Relaxed structures from a DFT study of Ru-Si divacancy in Ru2Si (Pnma)

They can include metastable forms and reference structures, such as a clean host or a free molecule. Learned potentials proposed many of the starting structures, and made any amorphous part.

A periodic cell (Ru63Si31), relaxed in r2SCAN:
94
Lattice="0 -8.0107 7.3918 0 8.0107 7.3918 -10.5297 0 7.3918" pbc="T T T"
Si -1.019 0.988 2.971
Ru -1.753 -1.01 4.171
Ru -1.704 2.996 4.216
Si -4.207 -0.986 4.424
Ru -0.104 5.124 5.116
Ru -0.091 -2.991 5.3
Ru -5.315 1.017 5.268
Ru -0.06 0.975 5.29
Ru -2.72 -2.99 5.844
Ru -2.69 0.978 5.807
Si -1.583 -4.966 6.682
Si -6.787 -1.013 6.68
Si -1.613 -1.022 6.707
Si -1.575 2.93 6.712
Ru -4.372 3.034 6.875
Ru -4.319 -1.001 6.965
Ru -0.944 -6.999 7.827
Ru -0.934 5.009 7.767
Ru -6.075 -3.007 7.894
Ru -6.09 0.989 7.894
Ru -0.909 -2.985 7.965
Ru -0.915 0.93 7.964
Si -9.019 0.994 8.136
Si -3.637 1.038 8.06
Si -3.674 5.029 8.09
Si -3.662 -3.033 8.194
Ru -7.831 -1.011 8.937
Ru -2.53 6.999 8.927
Ru -2.559 -5.004 8.999
Ru -7.826 2.97 8.953
Ru -2.563 3.055 8.951
Ru -2.6 -1.06 9.194
Ru -10.446 -1.004 9.524
Ru -5.176 -0.996 9.48
Ru -5.192 3.034 9.489
Ru -5.181 -4.965 9.563
Si -6.403 -2.997 10.336
Si -1.512 -2.902 10.436
Si -1.181 0.949 10.415
Si -6.318 1.007 10.364
Si -6.258 5.004 10.356
Si -1.035 4.998 10.353
Ru -3.607 1.089 10.539
Ru -3.487 -7.004 10.585
Ru -8.815 -2.981 10.624
Ru -8.764 0.97 10.629
Ru -3.501 5.026 10.608
Ru -7.064 -5.021 11.588
Ru -6.93 -1.003 11.572
Ru -6.991 2.997 11.581
Ru -1.772 2.999 11.591
Ru -6.925 7.011 11.572
Ru -3.983 -1.102 11.701
Si -9.52 -5.003 11.776
Si -4.115 -4.973 11.773
Si -9.477 3.007 11.768
Si -4.242 3.059 11.819
Si -9.412 -1.007 11.909
Ru -5.337 -3.06 12.594
Ru -0.076 0.932 12.588
Ru -5.302 0.958 12.639
Ru -5.339 5.034 12.679
Ru -2.762 -2.994 13.068
Ru -2.737 0.897 13.084
Ru -7.955 -7.037 13.231
Ru -7.986 -3.005 13.234
Ru -7.952 1.006 13.238
Ru -7.975 5.025 13.223
Si -1.589 -1.017 13.872
Si -6.836 -5.025 14.073
Si -6.824 -0.976 14.075
Si -6.826 3.024 14.079
Ru -9.67 -5.052 14.243
Ru -4.376 -1.033 14.238
Ru -9.687 3.042 14.227
Ru -4.352 2.963 14.29
Ru -9.702 7.015 14.303
Ru -9.683 -1.002 14.398
Ru -6.143 -3.005 15.245
Ru -6.116 1.039 15.317
Si -9.009 -3.05 15.527
Si -3.66 0.962 15.471
Si -8.997 1.053 15.497
Si -9.023 5.011 15.515
Ru -7.836 3.046 16.347
Ru -7.841 -1 16.36
Ru -10.47 -5.009 16.906
Ru -5.169 -0.997 16.894
Ru -10.477 3.009 16.893
Ru -10.512 -1.062 17.194
Si -6.288 1.014 17.769
Ru -8.671 -3.028 17.973
Ru -8.727 1.023 17.963
Si -9.278 -0.995 19.269

A periodic cell (Ru63Si31), relaxed in r2SCAN:
94
Lattice="0 -8.0107 7.3918 0 8.0107 7.3918 -10.5297 0 7.3918" pbc="T T T"
Si -1.075 1.046 2.976
Ru -1.779 -1.003 4.088
Ru -1.764 3.058 4.254
Si -4.264 -0.974 4.359
Ru -0.078 -3.028 5.235
Ru -5.367 0.983 5.241
Ru -0.063 5.063 5.237
Ru -0.056 0.995 5.253
Ru -2.713 -2.982 5.8
Ru -2.737 0.994 5.783
Si -6.842 -1.013 6.637
Si -1.619 -1.002 6.587
Si -1.579 -5.007 6.698
Si -1.633 3.004 6.7
Ru -4.38 -0.989 6.925
Ru -4.391 2.991 6.914
Ru -0.809 -6.988 7.889
Ru -6.12 -3.011 7.885
Ru -0.893 -2.993 7.86
Ru -6.137 0.984 7.876
Ru -0.989 0.989 7.862
Ru -0.832 4.987 7.885
Si -3.645 -2.977 8.147
Si -3.826 5.064 8.091
Si -8.925 0.996 8.188
Si -3.67 0.999 8.158
Ru -2.596 7.052 8.69
Ru -2.56 -5.03 8.959
Ru -7.774 -1.004 8.992
Ru -2.527 -0.999 8.962
Ru -7.823 2.985 8.984
Ru -2.584 3.034 8.974
Ru -5.187 -5.032 9.464
Ru -10.455 -1 9.518
Ru -5.2 2.967 9.518
Ru -5.117 -0.99 9.553
Si -1.075 -3.003 10.34
Si -6.262 -2.967 10.379
Si -6.235 0.965 10.437
Si -1.095 0.998 10.361
Si -6.288 4.973 10.399
Si -1.095 4.958 10.365
Ru -3.497 -7.028 10.54
Ru -8.731 -3.045 10.546
Ru -3.532 5.074 10.536
Ru -3.545 -3.045 10.675
Ru -8.711 0.986 10.687
Ru -3.564 1.008 10.751
Ru -7.003 -4.992 11.537
Ru -1.804 -1.008 11.548
Ru -6.988 7.017 11.474
Ru -6.965 -1.003 11.641
Ru -7.006 2.967 11.622
Ru -1.816 2.954 11.65
Si -4.214 -5.085 11.788
Si -9.456 -5.014 11.807
Si -9.435 -1.048 11.798
Si -9.444 3.05 11.782
Si -4.239 3.093 11.763
Ru -4.282 -1.026 12.152
Ru -5.388 -3.122 12.744
Ru -0.092 0.979 12.657
Ru -5.334 5.052 12.662
Ru -5.382 1.089 12.848
Ru -7.982 -7.013 13.204
Ru -7.978 -3.005 13.214
Ru -7.954 4.99 13.192
Ru -2.748 -2.866 13.254
Ru -2.778 0.811 13.31
Ru -7.936 0.961 13.465
Si -1.352 -1.007 13.987
Si -6.885 -5.039 14.066
Si -6.426 -0.937 14.065
Si -6.741 2.973 14.107
Ru -9.717 3.024 14.25
Ru -9.64 -5.019 14.302
Ru -9.741 -1.016 14.25
Ru -4.304 3.039 14.273
Ru -9.534 7.015 14.309
Ru -6.221 -3.023 15.302
Si -8.955 -2.989 15.474
Si -4.02 0.961 15.513
Si -8.916 4.992 15.485
Si -9.161 1.015 15.561
Ru -7.796 -0.87 16.183
Ru -7.829 2.927 16.289
Ru -5.19 -0.931 16.749
Ru -10.451 -4.998 16.922
Ru -10.441 -0.985 16.891
Ru -10.483 2.976 16.919
Si -6.348 1.016 17.624
Ru -8.723 -2.959 17.92
Ru -8.761 1.005 18.001
Si -9.432 -0.992 19.191

A periodic cell (Ru63Si31), relaxed in r2SCAN:
94
Lattice="0 -8.0107 7.3918 0 8.0107 7.3918 -10.5297 0 7.3918" pbc="T T T"
Si -1.093 1.002 2.949
Ru -1.754 -0.994 4.148
Ru -1.795 2.957 4.283
Si -4.151 -0.988 4.584
Ru -0.041 0.965 5.232
Ru -0.077 5.007 5.241
Ru -0.074 -2.993 5.264
Ru -5.347 0.946 5.327
Ru -2.702 0.891 5.893
Ru -2.73 -2.841 5.953
Si -1.325 -0.993 6.585
Si -1.571 -4.979 6.699
Si -6.556 -1.052 6.676
Si -1.624 2.971 6.701
Ru -4.384 2.981 6.904
Ru -0.919 -7.015 7.827
Ru -1.017 5.012 7.83
Ru -0.774 -3.023 7.898
Ru -6.222 1.004 7.92
Ru -0.795 1.012 7.901
Si -4.012 -2.948 8.084
Si -3.823 0.913 8.071
Si -8.973 0.975 8.096
Si -3.708 4.995 8.143
Ru -2.569 -1.05 8.668
Ru -7.784 -1.145 8.832
Ru -2.555 -5.013 8.958
Ru -7.82 3.017 8.994
Ru -2.584 2.995 8.965
Ru -2.554 7.009 8.954
Ru -5.143 -1.056 9.368
Ru -5.191 -4.976 9.467
Ru -10.447 -1.019 9.491
Ru -5.204 3.023 9.515
Si -6.302 -2.992 10.241
Si -1.074 -3.079 10.347
Si -6.242 1.004 10.415
Si -1.08 1.078 10.355
Si -6.271 5.032 10.434
Si -1.109 5.003 10.366
Ru -8.676 0.937 10.526
Ru -3.53 -6.997 10.621
Ru -8.729 -3.003 10.622
Ru -3.518 -3.04 10.55
Ru -3.53 1.006 10.558
Ru -3.541 5.027 10.675
Ru -1.708 -1.002 11.442
Ru -6.991 -5.027 11.547
Ru -6.952 -1.017 11.504
Ru -6.989 3.052 11.621
Ru -7.073 7.006 11.637
Ru -1.847 3.046 11.687
Si -9.448 -4.997 11.817
Si -4.249 -5.03 11.796
Si -9.437 -1.009 11.774
Si -9.421 2.952 11.793
Si -4.269 3.022 11.772
Ru -4.169 -1.025 11.888
Ru -0.092 1.027 12.627
Ru -5.393 -3.083 12.661
Ru -5.363 1.053 12.697
Ru -5.354 5.094 12.804
Ru -2.801 -2.896 13.104
Ru -2.785 0.854 13.107
Ru -7.977 -7.01 13.207
Ru -7.978 -3.027 13.215
Ru -7.949 1.055 13.204
Ru -7.946 5.033 13.449
Si -6.855 -0.986 14.032
Si -1.573 -1.004 13.978
Si -6.866 -5.007 14.073
Si -6.682 3.097 14.115
Ru -4.271 2.992 14.248
Ru -9.708 7.027 14.244
Ru -9.633 -5.01 14.313
Ru -9.503 -1.004 14.271
Ru -9.717 2.996 14.263
Ru -4.428 -1.011 14.362
Ru -6.166 -2.999 15.292
Ru -6.15 1.027 15.301
Si -8.885 1.024 15.475
Si -3.68 0.992 15.52
Si -8.897 -3.002 15.566
Si -9.184 5.005 15.568
Ru -7.825 3.107 16.291
Ru -7.783 -0.996 16.389
Ru -10.451 -5.056 16.932
Ru -10.452 -1.009 16.863
Ru -10.486 3.069 16.924
Ru -5.17 -0.998 17.008
Si -6.304 0.981 17.789
Ru -8.769 1.064 17.925
Ru -8.751 -3.01 18.067
Si -9.49 -0.955 19.154

A periodic cell (Ru63Si31), relaxed in r2SCAN:
94
Lattice="0 -8.0107 7.3918 0 8.0107 7.3918 -10.5297 0 7.3918" pbc="T T T"
Si -1.083 0.981 2.951
Ru -1.607 3.08 4.143
Ru -1.765 -1.002 4.18
Si -4.231 -0.996 4.429
Ru -0.077 1.034 5.241
Ru -0.127 5.006 5.237
Ru -0.109 -3.005 5.321
Ru -5.32 1.031 5.276
Ru -2.742 -3.005 5.845
Ru -2.69 1.02 5.805
Si -1.591 -4.99 6.662
Si -6.829 -1.015 6.662
Si -1.591 -1.02 6.662
Si -1.597 2.992 6.686
Ru -4.364 -0.997 6.939
Ru -4.38 3.025 6.874
Ru -0.884 5.006 7.822
Ru -0.876 -6.98 7.879
Ru -6.106 -3.005 7.855
Ru -6.126 0.942 7.937
Ru -0.877 0.969 7.88
Ru -0.955 -3.005 7.96
Si -8.959 0.996 8.107
Si -3.677 1.026 8.094
Si -3.674 5.006 8.11
Si -3.645 -3.005 8.248
Ru -7.828 3.009 8.936
Ru -2.533 -5.026 8.996
Ru -7.829 -1.024 8.968
Ru -2.533 -0.984 8.996
Ru -2.556 3.015 8.962
Ru -2.556 6.997 8.962
Ru -10.46 -0.999 9.505
Ru -5.187 3.005 9.505
Ru -5.166 -4.892 9.61
Ru -5.166 -1.118 9.61
Si -6.523 -3.005 10.31
Si -1.084 1.019 10.343
Si -6.317 5.006 10.304
Si -6.289 0.978 10.398
Si -1.05 5.006 10.37
Ru -3.527 -7.001 10.596
Ru -8.884 -3.005 10.627
Ru -8.765 1.012 10.593
Ru -3.527 0.991 10.596
Ru -3.517 5.006 10.618
Ru -1.607 -1.08 11.535
Ru -7.091 -5.02 11.6
Ru -7.091 -0.99 11.6
Ru -7.003 3.003 11.561
Ru -1.765 3.003 11.572
Ru -7.003 7.008 11.561
Si -9.521 -5.023 11.809
Si -4.009 -4.93 11.803
Si -4.009 -1.08 11.803
Si -9.521 -0.987 11.809
Si -9.472 3.035 11.776
Si -4.231 2.997 11.821
Ru -5.306 -3.005 12.448
Ru -0.077 0.967 12.633
Ru -5.32 0.969 12.668
Ru -5.356 5.006 12.652
Ru -7.968 -7.037 13.217
Ru -7.969 -3.005 13.245
Ru -2.716 -3.005 13.156
Ru -7.968 1.027 13.217
Ru -2.69 0.981 13.197
Ru -7.986 5.005 13.213
Si -6.813 -5.062 14.067
Si -1.597 -0.991 14.078
Si -6.813 -0.948 14.067
Si -6.829 3.015 14.054
Ru -9.664 -5.02 14.267
Ru -9.664 -0.99 14.267
Ru -4.38 -1.024 14.266
Ru -9.666 3 14.287
Ru -4.365 2.997 14.331
Ru -9.665 7.011 14.287
Ru -6.117 -3.005 15.185
Ru -6.126 1.059 15.329
Si -9.058 -3.005 15.544
Si -8.959 1.005 15.499
Si -3.677 0.975 15.486
Si -8.967 5.006 15.509
Ru -7.828 -1.009 16.328
Ru -7.829 3.024 16.36
Ru -10.48 -4.986 16.913
Ru -10.48 -1.025 16.913
Ru -5.187 -1.004 16.896
Ru -10.46 2.999 16.897
Si -6.29 1.022 17.79
Ru -8.741 -3.005 17.985
Ru -8.765 0.989 17.984
Si -9.472 -1.035 19.167

A periodic cell (Ru63Si31), relaxed in r2SCAN:
94
Lattice="0 -8.0107 7.3918 0 8.0107 7.3918 -10.5297 0 7.3918" pbc="T T T"
Si -1.026 0.986 2.992
Ru -1.753 -1.008 4.187
Ru -1.704 2.978 4.207
Si -4.223 -0.985 4.42
Ru -0.093 5.005 5.198
Ru -0.105 -3.005 5.274
Ru -5.312 0.992 5.276
Ru -0.064 0.996 5.282
Ru -2.705 0.974 5.817
Ru -2.776 -3.005 5.855
Si -1.623 -4.964 6.694
Si -6.816 -1.011 6.656
Si -1.623 -1.046 6.694
Si -1.605 2.971 6.692
Ru -4.375 3.013 6.877
Ru -4.329 -1.101 7.015
Ru -6.081 -3.005 7.834
Ru -0.894 5.005 7.818
Ru -0.928 -6.956 7.909
Ru -0.828 -3.005 7.878
Ru -0.928 0.946 7.909
Ru -6.109 0.95 7.919
Si -8.99 0.997 8.113
Si -3.682 1.013 8.101
Si -3.668 5.006 8.1
Ru -7.827 -1.02 8.948
Ru -7.817 2.987 8.947
Ru -2.601 -4.896 8.971
Ru -2.601 -1.115 8.971
Ru -2.555 3.017 8.972
Ru -2.555 6.994 8.972
Ru -10.456 -1.001 9.504
Ru -5.175 3.011 9.502
Ru -5.181 -4.941 9.575
Ru -5.181 -1.069 9.574
Si -6.474 -3.005 10.285
Si -1.359 -3.006 10.286
Si -6.32 5.005 10.289
Si -1.054 5.005 10.333
Si -6.303 1.001 10.386
Si -1.026 1.014 10.383
Ru -3.486 -6.974 10.57
Ru -8.846 -3.005 10.598
Ru -8.776 0.994 10.598
Ru -3.487 0.964 10.57
Ru -3.498 5.005 10.643
Ru -7.068 -5.032 11.589
Ru -7.068 -0.979 11.589
Ru -1.705 -0.978 11.598
Ru -6.997 3.015 11.563
Ru -1.753 3.008 11.579
Ru -6.997 6.996 11.563
Si -9.501 -5.008 11.812
Si -4.093 -4.954 11.796
Si -4.094 -1.057 11.796
Si -9.501 -1.003 11.813
Si -9.451 3.002 11.801
Si -4.223 2.986 11.812
Ru -5.315 -3.005 12.471
Ru -5.312 1.008 12.668
Ru -0.064 1.004 12.674
Ru -5.356 5.005 12.651
Ru -7.96 -7.036 13.228
Ru -7.969 -3.005 13.198
Ru -2.71 -3.005 13.181
Ru -7.96 1.025 13.228
Ru -2.705 1.026 13.209
Ru -7.978 5.005 13.225
Si -6.816 3.011 14.048
Si -6.819 -5.049 14.057
Si -6.819 -0.961 14.057
Si -1.605 -0.972 14.084
Ru -9.662 -5.009 14.291
Ru -9.662 -1.002 14.292
Ru -4.375 -1.013 14.269
Ru -9.688 2.995 14.289
Ru -9.688 7.016 14.289
Ru -4.329 3.102 14.408
Ru -6.128 -3.005 15.179
Ru -6.109 1.05 15.311
Si -8.917 -3.005 15.498
Si -8.99 1.003 15.505
Si -3.681 0.987 15.492
Si -8.971 5.005 15.491
Ru -7.817 -0.987 16.339
Ru -7.827 3.02 16.34
Ru -10.464 -4.971 16.926
Ru -10.464 -1.04 16.927
Ru -5.175 -1.01 16.893
Ru -10.456 3.001 16.895
Si -6.303 0.999 17.778
Ru -8.737 -3.005 17.98
Ru -8.776 1.006 17.99
Si -9.451 -1.002 19.193

A periodic cell (Ru63Si31), relaxed in r2SCAN:
94
Lattice="0 -8.0107 7.3918 0 8.0107 7.3918 -10.5297 0 7.3918" pbc="T T T"
Si -1.091 1.004 2.955
Ru -1.735 -0.997 4.181
Ru -1.786 3.016 4.172
Si -4.186 -1.008 4.471
Ru -0.052 1.018 5.209
Ru -0.072 -3.014 5.263
Ru -5.363 0.998 5.325
Ru -0.071 4.997 5.273
Ru -2.705 -3.011 5.808
Ru -2.711 1.011 5.835
Si -1.56 -5.02 6.653
Si -6.821 -1.007 6.674
Si -1.603 -1.011 6.687
Si -1.559 3.018 6.661
Ru -4.385 -1.012 6.885
Ru -4.4 3.019 6.88
Ru -0.852 -7.013 7.873
Ru -6.137 -3.012 7.889
Ru -0.892 -3.022 7.882
Ru -0.904 1.005 7.87
Ru -0.854 5.019 7.895
Ru -6.213 0.989 8.012
Si -3.684 -3.023 8.087
Si -8.924 1.007 8.146
Si -3.768 1.011 8.117
Si -3.693 5.018 8.112
Ru -2.57 3.018 8.94
Ru -2.553 -5.022 8.953
Ru -7.761 -1.027 8.981
Ru -2.623 -1.005 8.988
Ru -7.815 3.043 8.973
Ru -2.54 7.007 8.966
Ru -5.187 -4.996 9.512
Ru -10.397 -0.983 9.536
Ru -5.208 3.027 9.508
Si -6.362 -2.949 10.327
Si -6.361 5.019 10.337
Si -1.029 -3.006 10.38
Si -1.069 0.992 10.363
Si -1.047 5.012 10.373
Ru -3.547 -7.024 10.625
Ru -8.792 -3.018 10.586
Ru -3.504 -3.003 10.585
Ru -8.656 1.002 10.602
Ru -3.524 1.003 10.573
Ru -3.506 5.006 10.606
Ru -6.929 -0.897 11.486
Ru -6.936 2.905 11.495
Ru -7.005 -4.991 11.574
Ru -1.775 -1.008 11.582
Ru -1.79 2.988 11.561
Ru -7.024 7.006 11.578
Si -9.465 -5.013 11.818
Si -4.24 -5.023 11.807
Si -9.383 -1.005 11.835
Si -4.249 -0.967 11.767
Si -9.424 3.004 11.816
Si -4.261 2.971 11.774
Ru -5.328 -2.973 12.597
Ru -5.397 0.984 12.645
Ru -5.346 4.98 12.631
Ru -0.087 1.001 12.657
Ru -7.98 -7.013 13.234
Ru -7.944 -2.961 13.187
Ru -2.703 -3.007 13.216
Ru -7.979 1.02 13.229
Ru -2.72 0.998 13.217
Ru -7.953 4.966 13.186
Si -6.842 -0.987 14.044
Si -6.841 -5.051 14.084
Si -1.557 -1.001 14.062
Si -6.834 3.021 14.073
Ru -9.631 -4.992 14.304
Ru -9.68 -0.985 14.284
Ru -4.375 -1.003 14.284
Ru -9.648 2.988 14.3
Ru -4.381 2.994 14.28
Ru -9.618 6.995 14.313
Ru -6.135 -3.012 15.243
Ru -6.112 1.003 15.255
Si -8.958 -2.971 15.478
Si -8.997 0.992 15.541
Si -3.672 0.992 15.517
Si -8.926 4.976 15.484
Ru -7.824 -0.99 16.342
Ru -7.819 2.973 16.363
Ru -10.445 -5.014 16.923
Ru -10.495 -1.002 16.898
Ru -5.181 -1.012 16.914
Ru -10.465 2.996 16.917
Si -6.295 1.002 17.779
Ru -8.795 -2.994 17.983
Ru -8.767 0.993 18.012
Si -9.495 -1.002 19.202

A periodic cell (Ru63Si31), relaxed in r2SCAN:
94
Lattice="0 -8.0107 7.3918 0 8.0107 7.3918 -10.5297 0 7.3918" pbc="T T T"
Si -1.042 0.946 2.966
Ru -1.784 -1.021 4.177
Ru -1.679 2.915 4.246
Si -4.25 -0.993 4.432
Ru -0.116 -3.009 5.283
Ru -5.338 0.996 5.284
Ru -0.093 0.97 5.296
Ru -0.109 5.001 5.305
Ru -2.722 0.949 5.834
Ru -2.755 -2.995 5.858
Si -1.625 -4.968 6.706
Si -6.792 -1.006 6.662
Si -1.611 -1.025 6.695
Si -1.648 2.967 6.725
Ru -4.369 3.075 6.821
Ru -4.351 -1.005 7.017
Ru -0.966 5.006 7.82
Ru -0.933 -6.969 7.887
Ru -6.113 -3.01 7.873
Ru -0.909 -2.973 7.938
Ru -6.127 0.962 7.949
Ru -0.913 0.971 7.909
Si -8.989 0.981 8.098
Si -3.709 1.074 8.073
Si -3.672 5.026 8.078
Si -3.696 -2.989 8.305
Ru -7.863 2.998 8.939
Ru -2.565 6.995 8.941
Ru -7.839 -1.02 8.954
Ru -2.594 3.027 8.978
Ru -2.548 -4.904 9.092
Ru -2.522 -1.012 9.108
Ru -10.476 -1.029 9.498
Ru -5.224 3.029 9.494
Ru -5.209 -4.939 9.588
Ru -5.18 -1.12 9.669
Si -6.536 -3.011 10.299
Si -6.402 5.012 10.268
Si -6.337 0.997 10.408
Si -1.169 0.967 10.404
Si -1.077 4.99 10.36
Ru -1.301 -2.905 10.476
Ru -3.513 -7.005 10.585
Ru -8.89 -3.006 10.605
Ru -8.823 1.007 10.596
Ru -3.58 1.008 10.569
Ru -3.532 5.015 10.614
Ru -7.051 3.034 11.548
Ru -7.088 -5.029 11.606
Ru -7.143 -0.978 11.596
Ru -1.797 2.998 11.591
Ru -7 6.985 11.552
Si -3.774 -1.103 11.742
Si -9.527 -5.02 11.8
Si -4.104 -4.955 11.761
Si -9.557 -0.999 11.821
Si -9.497 2.998 11.813
Si -4.265 3.016 11.813
Ru -5.303 -2.945 12.375
Ru -0.104 0.959 12.614
Ru -5.345 1.002 12.662
Ru -5.369 5.008 12.653
Ru -2.685 -2.946 12.982
Ru -7.979 -7.051 13.222
Ru -7.974 -3.007 13.208
Ru -7.988 1.034 13.223
Ru -2.726 0.998 13.177
Ru -7.984 5.016 13.24
Si -6.806 -0.956 14.042
Si -1.622 -0.973 13.983
Si -6.795 3.01 14.04
Si -6.818 -5.059 14.071
Ru -4.376 -1.021 14.213
Ru -9.699 -5.045 14.251
Ru -9.672 -1.001 14.324
Ru -9.725 3.016 14.283
Ru -4.34 2.993 14.35
Ru -9.739 7.011 14.283
Ru -6.131 -3.004 15.171
Ru -6.144 1.046 15.326
Si -8.991 -3.03 15.494
Si -8.978 1.018 15.495
Si -3.702 0.96 15.495
Si -9.028 5.017 15.497
Ru -7.829 -1.001 16.335
Ru -7.859 3.031 16.338
Ru -10.512 -4.964 16.93
Ru -5.194 -1.015 16.877
Ru -10.499 2.988 16.909
Ru -10.478 -0.946 16.973
Si -6.295 0.997 17.792
Ru -8.885 -3.003 17.997
Ru -8.751 1.015 17.981
Si -9.412 -1.009 19.232

A periodic cell (Ru63Si31), relaxed in r2SCAN:
94
Lattice="0 -8.0107 7.3918 0 8.0107 7.3918 -10.5297 0 7.3918" pbc="T T T"
Si -1.073 0.999 2.996
Ru -1.752 -1.013 4.202
Ru -1.753 3.011 4.202
Si -4.194 -0.997 4.429
Ru -0.067 -3.021 5.281
Ru -5.286 0.999 5.33
Ru -0.133 0.999 5.312
Ru -0.067 5.019 5.281
Ru -2.701 -2.989 5.819
Si -1.564 -5.013 6.643
Si -1.57 -0.925 6.641
Si -1.57 2.923 6.641
Si -6.858 -0.999 6.694
Ru -4.357 -0.914 6.979
Ru -4.357 2.911 6.979
Ru -0.9 -7.012 7.866
Ru -6.1 -2.979 7.884
Ru -0.899 -2.985 7.872
Ru -6.057 0.999 7.881
Ru -0.848 0.999 7.889
Ru -0.899 4.983 7.872
Si -3.673 -3.025 8.096
Si -8.971 0.999 8.142
Si -3.674 5.023 8.096
Ru -2.603 -0.976 8.888
Ru -2.603 2.974 8.888
Ru -2.542 -4.994 8.955
Ru -7.803 -0.991 8.98
Ru -7.803 2.989 8.979
Ru -2.542 6.992 8.955
Ru -5.179 -5.003 9.521
Ru -10.452 -0.998 9.523
Ru -5.179 -1.012 9.545
Ru -5.179 3.01 9.545
Si -1.141 0.999 10.324
Si -6.325 -3.021 10.383
Si -1.061 -3.037 10.384
Si -6.31 0.999 10.358
Si -6.325 5.019 10.383
Si -1.061 5.034 10.384
Ru -3.569 0.999 10.518
Ru -3.52 -7.012 10.587
Ru -8.77 -2.995 10.621
Ru -3.507 -2.986 10.585
Ru -8.771 0.999 10.629
Ru -3.507 4.984 10.585
Ru -6.991 -5.023 11.589
Ru -7.019 -1.014 11.594
Ru -1.773 -1.016 11.567
Ru -7.019 3.012 11.594
Ru -1.774 3.014 11.567
Ru -6.991 7.021 11.589
Si -9.451 -5.015 11.81
Si -4.194 -5.015 11.821
Si -9.489 -0.996 11.823
Si -4.206 -0.991 11.834
Si -9.489 2.994 11.823
Si -4.207 2.989 11.834
Ru -0.076 0.999 12.629
Ru -5.317 -3.034 12.673
Ru -5.363 0.999 12.656
Ru -5.317 5.032 12.673
Ru -7.929 -7.012 13.244
Ru -7.96 -3.018 13.236
Ru -2.701 -3.024 13.211
Ru -8.01 0.999 13.232
Ru -2.729 0.999 13.176
Ru -7.96 5.016 13.236
Si -1.564 -1 14.035
Si -6.858 -5.013 14.086
Si -6.846 -1.014 14.083
Si -6.845 3.012 14.083
Ru -9.64 -5.017 14.307
Ru -9.636 -1.014 14.31
Ru -4.387 -0.991 14.304
Ru -9.637 3.012 14.31
Ru -4.387 2.989 14.304
Ru -9.64 7.015 14.307
Ru -6.1 -3.034 15.276
Ru -6.158 0.999 15.27
Si -8.971 -3.023 15.531
Si -8.975 0.999 15.541
Si -3.691 0.999 15.543
Si -8.971 5.021 15.531
Ru -7.817 -1.037 16.366
Ru -7.818 3.034 16.366
Ru -10.452 -5.015 16.915
Ru -10.47 -1.023 16.928
Ru -5.179 -1.01 16.913
Ru -10.47 3.021 16.928
Si -6.289 0.999 17.757
Ru -8.77 -3.018 18.013
Ru -8.743 0.999 17.99
Si -9.451 -0.998 19.201

A periodic cell (Ru63Si31), relaxed in r2SCAN:
94
Lattice="0 -8.0107 7.3918 0 8.0107 7.3918 -10.5297 0 7.3918" pbc="T T T"
Si -1.046 0.967 2.988
Ru -1.806 -1.007 4.191
Ru -1.695 2.965 4.224
Si -4.27 -0.993 4.435
Ru -0.076 5.005 5.223
Ru -0.118 -3.006 5.28
Ru -5.337 1.041 5.277
Ru -0.075 0.954 5.277
Ru -2.718 0.98 5.837
Ru -2.778 -3.006 5.851
Si -1.602 -4.979 6.682
Si -6.714 -1.057 6.674
Si -1.602 -1.032 6.682
Si -1.644 2.971 6.701
Ru -4.413 3.028 6.88
Ru -4.322 -0.987 6.971
Ru -0.991 5.005 7.828
Ru -0.885 -6.979 7.893
Ru -0.962 -3.006 7.923
Ru -6.15 0.941 7.949
Ru -0.885 0.968 7.894
Si -8.947 1.001 8.08
Si -3.71 1.065 8.123
Si -3.68 5.005 8.098
Ru -3.617 -3.006 8.383
Ru -7.829 -1.116 8.879
Ru -7.82 3.014 8.974
Ru -2.575 3.018 8.984
Ru -2.575 6.992 8.983
Ru -2.531 -5.083 9.053
Ru -2.531 -0.928 9.053
Ru -5.145 -4.859 9.513
Ru -5.145 -1.152 9.513
Ru -10.477 -1.026 9.51
Ru -5.194 3.017 9.511
Si -6.495 -3.006 10.175
Si -1.31 -3.006 10.362
Si -6.314 1.024 10.404
Si -1.046 1.033 10.38
Si -6.282 5.005 10.365
Si -1.098 5.005 10.367
Ru -8.768 0.95 10.547
Ru -3.546 -6.99 10.62
Ru -8.848 -3.006 10.626
Ru -3.546 0.979 10.62
Ru -3.568 5.005 10.656
Ru -7.05 -5.021 11.534
Ru -7.05 -0.991 11.534
Ru -1.696 -0.966 11.615
Ru -7.007 3.022 11.605
Ru -1.806 3.006 11.582
Ru -7.007 6.988 11.605
Si -9.479 -4.999 11.83
Si -4.093 -4.927 11.799
Si -4.093 -1.085 11.799
Si -9.479 -1.012 11.829
Si -9.446 2.952 11.811
Si -4.27 2.992 11.827
Ru -5.347 -3.006 12.459
Ru -5.337 0.958 12.669
Ru -0.075 1.045 12.669
Ru -5.373 5.005 12.752
Ru -2.735 -3.006 13.149
Ru -7.964 -7.029 13.213
Ru -7.991 -3.006 13.221
Ru -7.964 1.018 13.213
Ru -2.718 1.02 13.228
Ru -7.967 5.005 13.404
Si -6.858 -5.047 14.056
Si -6.858 -0.964 14.055
Si -1.644 -0.972 14.093
Si -6.714 3.057 14.066
Ru -9.669 -4.984 14.319
Ru -9.669 -1.028 14.319
Ru -4.413 -1.029 14.272
Ru -9.742 2.979 14.271
Ru -9.742 7.03 14.271
Ru -4.322 2.987 14.363
Ru -6.141 -3.006 15.19
Ru -6.15 1.058 15.34
Si -3.71 0.934 15.515
Si -8.947 0.998 15.472
Si -9.166 5.005 15.548
Si -8.991 -3.006 15.584
Ru -7.829 3.115 16.271
Ru -7.82 -1.015 16.366
Ru -10.448 -4.988 16.948
Ru -10.448 -1.024 16.948
Ru -5.194 -1.017 16.902
Ru -10.477 3.025 16.902
Si -6.314 0.975 17.796
Ru -8.769 1.05 17.939
Ru -8.723 -3.006 18.085
Si -9.446 -0.953 19.203
